Relaxed surfaces of Mo2Os2N (P63/mmc)

Miller indices refer to the conventional cell with roughly a = 2.8 Å, c = 18.5 Å. A slab's termination, or an adsorbate's site, needn't be the most stable one. Unless it was free, the lattice is the bulk crystal's, which may come from another functional.

A (0001) slab (4 Mo, 2 N and 4 Os atoms), relaxed in r2SCAN:
10
Lattice="2.8176 0 0 -1.4088 2.4401 0 0 0 30.9089" pbc="T T F"
Os 0 1.627 7.367
Mo 1.409 0.813 9.402
N 0 1.627 10.825
Mo 1.409 0.813 12.227
Os 0 1.627 14.348
Os 1.409 0.813 16.561
Mo 0 1.627 18.682
N 1.409 0.813 20.084
Mo 0 1.627 21.507
Os 1.409 0.813 23.542

A (0001) slab with N added as an adsorbate (28 Mo, 15 N and 28 Os atoms), relaxed in r2SCAN with the first 35 atoms held:
71
Lattice="-1.4088 7.3203 0 -7.044 2.4401 0 0 0 30.9089" pbc="T T F"
Os -2.818 1.627 6.117
Os -7.044 4.067 6.117
Os -4.226 4.067 6.117
Os -1.409 4.067 6.117
Os -5.635 6.507 6.117
Os -2.818 6.507 6.117
Os -7.044 8.947 6.117
Mo -1.409 0.813 8.152
Mo -5.635 3.253 8.152
Mo -2.818 3.253 8.152
Mo -7.044 5.694 8.152
Mo -4.226 5.694 8.152
Mo -1.409 5.694 8.152
Mo -5.635 8.134 8.152
N -2.818 1.627 9.575
N -7.044 4.067 9.575
N -4.226 4.067 9.575
N -1.409 4.067 9.575
N -5.635 6.507 9.575
N -2.818 6.507 9.575
N -7.044 8.947 9.575
Mo -1.409 0.813 10.977
Mo -5.635 3.253 10.977
Mo -2.818 3.253 10.977
Mo -7.044 5.694 10.977
Mo -4.226 5.694 10.977
Mo -1.409 5.694 10.977
Mo -5.635 8.134 10.977
Os -2.818 1.627 13.098
Os -7.044 4.067 13.098
Os -4.226 4.067 13.098
Os -1.409 4.067 13.098
Os -5.635 6.507 13.098
Os -2.818 6.507 13.098
Os -7.044 8.947 13.098
Os -1.408 0.811 15.307
Os -5.637 3.254 15.309
Os -2.816 3.255 15.307
Os -7.042 5.695 15.309
Os -4.226 5.692 15.309
Os -1.409 5.694 15.309
Os -5.637 8.134 15.307
Mo -2.818 1.627 17.433
Mo -7.047 4.069 17.432
Mo -4.227 4.064 17.432
Mo -1.409 4.067 17.432
Mo -5.632 6.508 17.432
Mo -2.817 6.507 17.432
Mo -7.045 8.947 17.432
N -1.414 0.812 18.845
N -2.813 3.249 18.845
N -5.641 3.258 18.827
N -7.037 5.697 18.827
N -4.227 5.686 18.827
N -1.409 5.694 18.845
N -5.634 8.139 18.845
Mo -2.818 1.627 20.274
Mo -7.049 4.072 20.256
Mo -4.228 4.06 20.256
Mo -1.395 4.066 20.257
Mo -5.629 6.508 20.256
Mo -2.825 6.496 20.257
Mo -7.05 8.959 20.257
Os -5.726 3.293 22.286
Os -4.215 5.595 22.286
Os -1.409 5.694 22.274
Os -6.964 5.752 22.286
Os -1.357 0.754 22.358
Os -2.792 3.328 22.358
Os -5.712 8.119 22.358
N -2.818 1.627 23.293

A (0001) slab with O added as an adsorbate (28 Mo, 14 N, 1 O and 28 Os atoms), relaxed in r2SCAN with the first 35 atoms held:
71
Lattice="-1.4088 7.3203 0 -7.044 2.4401 0 0 0 30.9089" pbc="T T F"
Os -2.818 1.627 6.117
Os -7.044 4.067 6.117
Os -4.226 4.067 6.117
Os -1.409 4.067 6.117
Os -5.635 6.507 6.117
Os -2.818 6.507 6.117
Os -7.044 8.947 6.117
Mo -1.409 0.813 8.152
Mo -5.635 3.253 8.152
Mo -2.818 3.253 8.152
Mo -7.044 5.694 8.152
Mo -4.226 5.694 8.152
Mo -1.409 5.694 8.152
Mo -5.635 8.134 8.152
N -2.818 1.627 9.575
N -7.044 4.067 9.575
N -4.226 4.067 9.575
N -1.409 4.067 9.575
N -5.635 6.507 9.575
N -2.818 6.507 9.575
N -7.044 8.947 9.575
Mo -1.409 0.813 10.977
Mo -5.635 3.253 10.977
Mo -2.818 3.253 10.977
Mo -7.044 5.694 10.977
Mo -4.226 5.694 10.977
Mo -1.409 5.694 10.977
Mo -5.635 8.134 10.977
Os -2.818 1.627 13.098
Os -7.044 4.067 13.098
Os -4.226 4.067 13.098
Os -1.409 4.067 13.098
Os -5.635 6.507 13.098
Os -2.818 6.507 13.098
Os -7.044 8.947 13.098
Os -1.409 0.813 15.306
Os -5.636 3.254 15.309
Os -2.817 3.254 15.306
Os -7.044 5.694 15.309
Os -4.226 5.693 15.309
Os -1.409 5.694 15.309
Os -5.636 8.134 15.306
Mo -2.818 1.627 17.431
Mo -7.046 4.068 17.432
Mo -4.226 4.064 17.432
Mo -1.409 4.067 17.433
Mo -5.633 6.508 17.432
Mo -2.817 6.507 17.433
Mo -7.044 8.947 17.433
N -1.415 0.813 18.844
N -2.814 3.249 18.844
N -5.643 3.257 18.822
N -7.037 5.698 18.822
N -4.226 5.685 18.822
N -1.409 5.694 18.839
N -5.633 8.139 18.844
Mo -2.818 1.627 20.27
Mo -7.052 4.073 20.256
Mo -4.228 4.057 20.256
Mo -1.399 4.068 20.253
Mo -5.626 6.511 20.256
Mo -2.822 6.498 20.253
Mo -7.049 8.955 20.253
Os -1.344 0.756 22.346
Os -5.722 3.298 22.282
Os -2.8 3.338 22.346
Os -4.221 5.596 22.282
Os -6.962 5.747 22.282
Os -1.409 5.694 22.268
Os -5.717 8.107 22.346
O -2.818 1.627 23.41
